Relaxed structures from a DFT study of HCOOH adsorbed on a free monolayer of MoS2, with one top S in 16 missing

They can include metastable forms and reference structures, such as a clean host or a free molecule. Learned potentials proposed many of the starting structures, and made any amorphous part.

A slab (CH2Mo16O2S31), relaxed in r2SCAN+rVV10 with the first atom held:
52
Lattice="12.6927 0 0 -6.3464 10.9922 0 0 0 20" pbc="T T F"
S 1.587 0.916 5.052
S 6.331 9.178 4.995
S 4.747 0.937 5.103
S 7.911 0.937 5.103
S 11.074 0.917 5.051
S -0.017 3.68 5.078
S 3.166 3.676 5.093
S 6.329 3.678 5.103
S 9.493 3.677 5.092
S -1.606 6.431 5.078
S 1.571 6.43 5.078
S 4.766 6.424 5.053
S 7.892 6.426 5.053
S -3.198 9.2 5.052
S -0.018 9.189 5.091
S 3.162 9.2 5.056
Mo -0.016 1.818 6.607
Mo 3.151 1.839 6.646
Mo 9.508 1.839 6.645
Mo -1.608 4.595 6.635
Mo 1.574 4.595 6.635
Mo 4.749 4.608 6.647
Mo 7.909 4.609 6.646
Mo -3.219 7.362 6.609
Mo -0.017 7.351 6.635
Mo 3.183 7.357 6.609
Mo 6.329 7.405 6.569
Mo -4.827 10.066 6.567
Mo -1.617 10.094 6.645
Mo 1.577 10.097 6.646
Mo 4.798 10.066 6.564
Mo 6.329 1.851 6.662
S 1.523 0.859 8.163
S 4.731 0.927 8.21
S 7.927 0.929 8.21
S 11.138 0.86 8.162
S -0.017 3.658 8.174
S 3.152 3.683 8.2
S 6.33 3.696 8.211
S 9.506 3.684 8.199
S -1.624 6.442 8.174
S 1.588 6.439 8.175
S 4.785 6.506 8.164
S 7.874 6.508 8.163
S -3.279 9.176 8.162
S -0.02 9.173 8.199
S 3.241 9.174 8.156
O 6.396 9.135 9.967
H 4.138 9.444 10.439
C 5.932 9.646 10.953
O 4.631 9.796 11.204
H 6.525 10.06 11.78

A slab (CH2Mo16O2S31), relaxed in r2SCAN+rVV10 with the first atom held:
52
Lattice="12.6927 0 0 -6.3464 10.9922 0 0 0 20" pbc="T T F"
S 1.587 0.916 5.052
S 11.076 0.916 5.05
S 7.895 6.426 5.049
S -3.196 9.199 5.048
S 3.165 9.199 5.05
S 6.332 9.177 5.007
S 4.746 0.937 5.097
S 7.913 0.936 5.097
S -0.015 3.679 5.077
S 3.167 3.676 5.091
S 6.329 3.678 5.098
S 9.496 3.677 5.087
S -1.605 6.431 5.076
S 1.574 6.43 5.077
S 4.767 6.425 5.052
S -0.015 9.188 5.086
Mo -0.016 1.817 6.607
Mo 3.152 1.838 6.644
Mo 9.509 1.839 6.64
Mo -1.607 4.595 6.631
Mo 1.576 4.595 6.633
Mo 4.751 4.608 6.644
Mo 7.911 4.608 6.639
Mo -3.217 7.362 6.608
Mo -0.016 7.351 6.631
Mo 3.185 7.362 6.607
Mo 6.333 7.396 6.571
Mo -4.818 10.067 6.57
Mo -1.614 10.094 6.639
Mo 1.583 10.095 6.64
Mo 4.789 10.068 6.569
Mo 6.33 1.85 6.656
S 1.526 0.862 8.164
S 4.735 0.926 8.206
S 7.928 0.928 8.204
S 11.133 0.866 8.161
S -0.017 3.66 8.172
S 3.154 3.683 8.197
S 6.332 3.694 8.206
S 9.507 3.684 8.194
S -1.622 6.441 8.172
S 1.59 6.442 8.172
S 4.783 6.505 8.164
S 7.88 6.499 8.161
S -3.267 9.175 8.161
S -0.016 9.174 8.193
S 3.237 9.176 8.161
H 6.265 9.236 9.432
O 5.938 9.402 10.337
O 7.829 8.307 10.902
C 6.817 8.878 11.2
H 6.471 9.05 12.229

A slab (CH2Mo16O2S31), relaxed in r2SCAN+rVV10 with the first atom held:
52
Lattice="12.6927 0 0 -6.3464 10.9922 0 0 0 20" pbc="T T F"
S 1.587 0.916 5.052
S 6.328 9.178 4.993
S 4.748 0.936 5.103
S 7.913 0.936 5.102
S 11.074 0.916 5.051
S -0.016 3.679 5.078
S 3.166 3.676 5.092
S 6.331 3.677 5.102
S 9.494 3.676 5.092
S -1.604 6.43 5.078
S 1.572 6.431 5.078
S 4.766 6.425 5.051
S 7.894 6.424 5.052
S -3.195 9.2 5.056
S -0.016 9.189 5.092
S 3.164 9.201 5.051
Mo -0.016 1.817 6.608
Mo 3.152 1.838 6.646
Mo 9.51 1.839 6.645
Mo -1.607 4.594 6.635
Mo 1.575 4.595 6.635
Mo 4.75 4.608 6.645
Mo 7.91 4.607 6.646
Mo -3.216 7.358 6.609
Mo -0.016 7.351 6.635
Mo 3.184 7.363 6.608
Mo 6.33 7.405 6.565
Mo -4.831 10.065 6.565
Mo -1.611 10.097 6.647
Mo 1.583 10.094 6.645
Mo 4.793 10.065 6.567
Mo 6.331 1.85 6.662
S 1.522 0.857 8.162
S 4.733 0.929 8.211
S 7.93 0.927 8.21
S 11.136 0.858 8.162
S -0.016 3.657 8.174
S 3.153 3.684 8.198
S 6.33 3.695 8.21
S 9.508 3.683 8.199
S -1.622 6.439 8.175
S 1.591 6.442 8.174
S 4.785 6.508 8.161
S 7.874 6.507 8.162
S -3.276 9.175 8.158
S -0.013 9.173 8.199
S 3.245 9.176 8.161
O 6.216 9.239 9.961
H -4.224 8.856 10.414
C 6.678 8.799 10.981
O -4.717 8.598 11.216
H 6.087 8.5 11.857

A slab (CH2Mo16O2S31), relaxed in r2SCAN+rVV10 with the first atom held:
52
Lattice="12.6927 0 0 -6.3464 10.9922 0 0 0 20" pbc="T T F"
S 1.587 0.916 5.052
S 6.331 9.177 5.011
S 4.748 0.935 5.103
S 7.914 0.935 5.104
S 11.074 0.915 5.056
S -0.016 3.679 5.079
S 3.167 3.675 5.092
S 6.332 3.677 5.104
S 9.493 3.675 5.095
S -1.605 6.43 5.079
S 1.573 6.431 5.079
S 4.767 6.424 5.055
S 7.894 6.424 5.056
S -3.195 9.199 5.052
S -0.016 9.188 5.093
S 3.165 9.199 5.055
Mo -0.015 1.817 6.609
Mo 3.151 1.838 6.646
Mo 9.509 1.837 6.649
Mo -1.607 4.594 6.636
Mo 1.576 4.594 6.635
Mo 4.75 4.607 6.647
Mo 7.91 4.607 6.649
Mo -3.216 7.362 6.609
Mo -0.016 7.35 6.635
Mo 3.185 7.361 6.611
Mo 6.33 7.397 6.575
Mo -4.818 10.069 6.574
Mo -1.615 10.093 6.646
Mo 1.583 10.093 6.647
Mo 4.789 10.066 6.575
Mo 6.33 1.849 6.663
S 1.527 0.864 8.164
S 4.732 0.926 8.211
S 7.927 0.926 8.212
S 11.138 0.862 8.168
S -0.015 3.658 8.175
S 3.153 3.682 8.199
S 6.33 3.693 8.212
S 9.508 3.683 8.201
S -1.622 6.441 8.175
S 1.59 6.44 8.175
S 4.781 6.5 8.166
S 7.88 6.505 8.168
S -3.271 9.173 8.165
S -0.017 9.172 8.199
S 3.238 9.173 8.166
H 6.284 9.16 9.457
O 5.961 8.943 10.352
O -4.863 10.045 10.976
C 6.831 9.436 11.243
H 6.492 9.197 12.261
